Relaxed structures from a DFT study of iPrOH adsorbed on bare Ge(100), with buckled dimers (p(2×2))

They can include metastable forms and reference structures, such as a clean host or a free molecule. Learned potentials proposed many of the starting structures, and made any amorphous part.

A slab (C3Ge56H24O), relaxed in r2SCAN+rVV10 with the first 32 atoms held:
84
Lattice="11.3135 0 0 0 11.3135 0 0 0 31" pbc="T T F"
H 3.683 0.842 5.007
H 9.322 0.855 5
H 4.815 1.974 5.007
H 10.459 1.992 5
H 0.855 3.665 5
H 6.498 3.683 5.007
H 1.992 4.802 5
H 7.63 4.815 5.007
H 3.665 6.511 5
H 9.34 6.498 5.007
H 4.802 7.649 5
H 10.472 7.63 5.007
H 0.842 9.34 5.007
H 6.511 9.322 5
H 1.974 10.472 5.007
H 7.649 10.459 5
Ge 2.828 0 5.938
Ge 8.485 0 5.938
Ge 0 2.828 5.938
Ge 5.657 2.828 5.938
Ge 2.828 5.657 5.938
Ge 8.485 5.657 5.938
Ge 0 8.485 5.938
Ge 5.657 8.485 5.938
Ge 1.414 1.414 7.353
Ge 7.071 1.414 7.353
Ge 4.243 4.243 7.353
Ge 9.899 4.243 7.353
Ge 1.414 7.071 7.353
Ge 7.071 7.071 7.353
Ge 4.243 9.899 7.353
Ge 9.899 9.899 7.353
Ge 11.306 0.009 8.761
Ge 8.532 2.788 8.759
Ge 2.783 2.873 8.759
Ge 0.005 5.652 8.759
Ge 5.65 5.666 8.762
Ge 2.875 8.444 8.761
Ge 8.44 8.527 8.763
Ge 5.664 11.295 8.755
Ge 4.219 1.423 10.067
Ge 7.098 4.223 10.081
Ge 9.868 7.083 10.087
Ge 1.436 9.877 10.084
Ge 9.923 1.396 10.262
Ge 1.392 4.273 10.258
Ge 4.267 7.055 10.265
Ge 7.044 9.914 10.265
Ge 5.648 2.816 11.43
Ge 2.819 0.011 11.474
Ge 8.464 5.675 11.483
Ge 11.309 8.483 11.46
Ge 8.472 0.009 11.709
Ge 11.302 2.854 11.719
Ge 2.831 5.661 11.716
Ge 5.656 8.482 11.741
Ge 7.101 1.584 13.04
Ge 4.263 4.091 12.985
Ge 9.865 9.762 13.035
Ge 1.568 1.491 13.063
Ge 9.724 4.214 13.065
Ge 7.229 7.095 13.083
Ge 1.437 7.224 13.057
Ge 4.082 9.878 13.068
Ge 4.968 0.706 13.824
Ge 10.609 6.352 13.831
Ge 0.671 10.67 13.82
Ge 6.314 4.998 14.02
Ge 3.309 2.423 14.625
Ge 2.331 8.978 14.642
Ge 8.052 3.243 14.692
Ge 8.95 8.061 14.659
H 4.145 6.668 15.103
O 5.481 5.316 15.944
H 6.19 7.837 15.937
H 4.972 4.498 16.073
C 4.543 6.455 16.103
H 2.887 5.171 16.626
C 5.359 7.615 16.609
H 4.723 8.5 16.668
C 3.428 6.033 17.026
H 2.719 6.856 17.127
H 5.762 7.397 17.599
H 3.817 5.786 18.016

A slab (C3Ge56H24O), relaxed in r2SCAN+rVV10 with the first 32 atoms held:
84
Lattice="11.3135 0 0 0 11.3135 0 0 0 31" pbc="T T F"
H 3.683 0.842 5.007
H 9.322 0.855 5
H 4.815 1.974 5.007
H 10.459 1.992 5
H 0.855 3.665 5
H 6.498 3.683 5.007
H 1.992 4.802 5
H 7.63 4.815 5.007
H 3.665 6.511 5
H 9.34 6.498 5.007
H 4.802 7.649 5
H 10.472 7.63 5.007
H 0.842 9.34 5.007
H 6.511 9.322 5
H 1.974 10.472 5.007
H 7.649 10.459 5
Ge 2.828 0 5.938
Ge 8.485 0 5.938
Ge 0 2.828 5.938
Ge 5.657 2.828 5.938
Ge 2.828 5.657 5.938
Ge 8.485 5.657 5.938
Ge 0 8.485 5.938
Ge 5.657 8.485 5.938
Ge 1.414 1.414 7.353
Ge 7.071 1.414 7.353
Ge 4.243 4.243 7.353
Ge 9.899 4.243 7.353
Ge 1.414 7.071 7.353
Ge 7.071 7.071 7.353
Ge 4.243 9.899 7.353
Ge 9.899 9.899 7.353
Ge 11.303 0.012 8.761
Ge 8.529 2.788 8.759
Ge 2.783 2.872 8.762
Ge 0.008 5.648 8.759
Ge 5.649 5.666 8.761
Ge 2.876 8.441 8.757
Ge 8.441 8.527 8.763
Ge 5.665 11.3 8.758
Ge 4.223 1.43 10.076
Ge 7.096 4.224 10.083
Ge 9.874 7.084 10.083
Ge 1.439 9.879 10.074
Ge 9.919 1.399 10.263
Ge 1.387 4.263 10.264
Ge 4.266 7.053 10.262
Ge 7.05 9.923 10.265
Ge 5.648 2.827 11.448
Ge 2.821 0.003 11.468
Ge 8.472 5.673 11.476
Ge 0.002 8.487 11.451
Ge 8.475 0.017 11.72
Ge 11.296 2.842 11.731
Ge 2.828 5.656 11.712
Ge 5.659 8.488 11.726
Ge 4.24 4.087 13.007
Ge 1.433 7.218 13.044
Ge 9.884 9.765 13.034
Ge 1.57 1.466 13.064
Ge 7.09 1.586 13.059
Ge 9.711 4.21 13.078
Ge 7.226 7.096 13.051
Ge 4.089 9.874 13.06
Ge 4.95 0.71 13.832
Ge 10.601 6.353 13.826
Ge 0.701 10.638 13.848
Ge 6.279 5.031 14.02
Ge 3.282 2.418 14.648
Ge 8.942 8.069 14.632
Ge 2.379 8.922 14.649
Ge 8.022 3.262 14.713
H 4.451 5.894 15.582
O 5.352 5.641 15.834
H 6.197 7.532 16.021
H 7.867 5.784 16.594
C 5.921 6.707 16.688
H 3.975 7.534 17.141
C 7.145 6.121 17.34
C 4.853 7.142 17.662
H 7.631 6.884 17.948
H 6.873 5.274 17.972
H 4.553 6.31 18.302
H 5.243 7.942 18.293

A slab (C3Ge56H24O), relaxed in r2SCAN+rVV10 with the first 32 atoms held:
84
Lattice="11.3135 0 0 0 11.3135 0 0 0 31" pbc="T T F"
H 3.683 0.842 5.007
H 9.322 0.855 5
H 4.815 1.974 5.007
H 10.459 1.992 5
H 0.855 3.665 5
H 6.498 3.683 5.007
H 1.992 4.802 5
H 7.63 4.815 5.007
H 3.665 6.511 5
H 9.34 6.498 5.007
H 4.802 7.649 5
H 10.472 7.63 5.007
H 0.842 9.34 5.007
H 6.511 9.322 5
H 1.974 10.472 5.007
H 7.649 10.459 5
Ge 2.828 0 5.938
Ge 8.485 0 5.938
Ge 0 2.828 5.938
Ge 5.657 2.828 5.938
Ge 2.828 5.657 5.938
Ge 8.485 5.657 5.938
Ge 0 8.485 5.938
Ge 5.657 8.485 5.938
Ge 1.414 1.414 7.353
Ge 7.071 1.414 7.353
Ge 4.243 4.243 7.353
Ge 9.899 4.243 7.353
Ge 1.414 7.071 7.353
Ge 7.071 7.071 7.353
Ge 4.243 9.899 7.353
Ge 9.899 9.899 7.353
Ge 11.305 0.009 8.758
Ge 8.528 2.784 8.762
Ge 2.784 2.875 8.758
Ge 0.008 5.65 8.761
Ge 5.644 5.665 8.758
Ge 2.873 8.44 8.762
Ge 8.443 8.529 8.76
Ge 5.667 11.303 8.761
Ge 4.221 1.438 10.076
Ge 7.086 4.223 10.077
Ge 9.878 7.094 10.084
Ge 1.428 9.874 10.079
Ge 9.921 1.388 10.262
Ge 1.397 4.267 10.263
Ge 4.267 7.048 10.266
Ge 7.052 9.919 10.264
Ge 5.659 2.821 11.469
Ge 8.482 5.644 11.453
Ge 0.016 8.475 11.469
Ge 2.83 11.311 11.454
Ge 0.001 2.828 11.711
Ge 2.832 5.658 11.728
Ge 5.674 8.473 11.724
Ge 8.498 11.299 11.726
Ge 1.565 1.438 13.045
Ge 9.742 4.232 13.012
Ge 1.434 7.228 13.046
Ge 4.105 9.876 13.04
Ge 7.121 1.566 13.061
Ge 4.22 4.087 13.064
Ge 7.248 7.093 13.067
Ge 9.868 9.718 13.067
Ge 4.98 0.695 13.842
Ge 6.369 4.952 13.837
Ge 0.693 10.611 13.82
Ge 10.68 6.28 14.004
Ge 2.394 8.946 14.633
Ge 3.273 2.371 14.652
Ge 8.072 3.276 14.65
Ge 8.938 8.03 14.706
H 2.526 5.83 15.642
H 0.173 4.557 15.788
O 11.189 5.473 15.879
H 0.672 7.234 16.502
C 2.174 5.703 16.668
C 0.756 6.193 16.824
H 2.254 4.646 16.939
H 2.836 6.272 17.322
C 0.187 6.016 18.212
H 10.464 6.349 18.248
H 0.232 4.968 18.516
H 0.768 6.602 18.924

A slab (C3Ge56H24O), relaxed in r2SCAN+rVV10 with the first 32 atoms held:
84
Lattice="11.3135 0 0 0 11.3135 0 0 0 31" pbc="T T F"
H 3.683 0.842 5.007
H 9.322 0.855 5
H 4.815 1.974 5.007
H 10.459 1.992 5
H 0.855 3.665 5
H 6.498 3.683 5.007
H 1.992 4.802 5
H 7.63 4.815 5.007
H 3.665 6.511 5
H 9.34 6.498 5.007
H 4.802 7.649 5
H 10.472 7.63 5.007
H 0.842 9.34 5.007
H 6.511 9.322 5
H 1.974 10.472 5.007
H 7.649 10.459 5
Ge 2.828 0 5.938
Ge 8.485 0 5.938
Ge 0 2.828 5.938
Ge 5.657 2.828 5.938
Ge 2.828 5.657 5.938
Ge 8.485 5.657 5.938
Ge 0 8.485 5.938
Ge 5.657 8.485 5.938
Ge 1.414 1.414 7.353
Ge 7.071 1.414 7.353
Ge 4.243 4.243 7.353
Ge 9.899 4.243 7.353
Ge 1.414 7.071 7.353
Ge 7.071 7.071 7.353
Ge 4.243 9.899 7.353
Ge 9.899 9.899 7.353
Ge 11.305 0.006 8.759
Ge 8.532 2.782 8.759
Ge 2.785 2.872 8.761
Ge 0.01 5.647 8.76
Ge 5.649 5.666 8.759
Ge 2.875 8.439 8.76
Ge 8.44 8.53 8.759
Ge 5.663 11.307 8.761
Ge 4.216 1.434 10.085
Ge 7.091 4.217 10.076
Ge 9.876 7.091 10.077
Ge 1.437 9.876 10.078
Ge 9.927 1.394 10.263
Ge 1.396 4.264 10.264
Ge 4.266 7.047 10.264
Ge 7.049 9.921 10.262
Ge 5.663 2.825 11.463
Ge 8.486 5.652 11.459
Ge 0.001 8.479 11.463
Ge 2.832 11.297 11.468
Ge 8.486 0.003 11.716
Ge 0.013 2.822 11.723
Ge 2.837 5.649 11.725
Ge 5.657 8.486 11.72
Ge 7.101 1.573 13.041
Ge 7.223 7.096 13.046
Ge 9.884 9.759 13.046
Ge 1.586 1.446 13.066
Ge 4.218 4.078 13.065
Ge 9.749 4.207 13.05
Ge 1.461 7.229 13.058
Ge 4.095 9.873 13.05
Ge 6.356 4.96 13.838
Ge 10.643 6.337 13.838
Ge 0.713 10.62 13.836
Ge 4.997 0.666 13.909
Ge 8.954 8.031 14.621
Ge 3.279 2.387 14.7
Ge 8.046 3.269 14.658
Ge 2.402 8.931 14.671
H 5.667 11.185 15.588
H 6.891 9.014 15.835
H 8.071 11.005 16.09
O 6.023 9.244 16.207
C 5.995 10.601 16.529
C 7.352 11.159 16.899
H 7.29 0.916 17.096
H 3.975 10.387 17.218
C 4.91 10.836 17.553
H 4.756 0.59 17.71
H 7.723 10.652 17.794
H 5.197 10.373 18.499
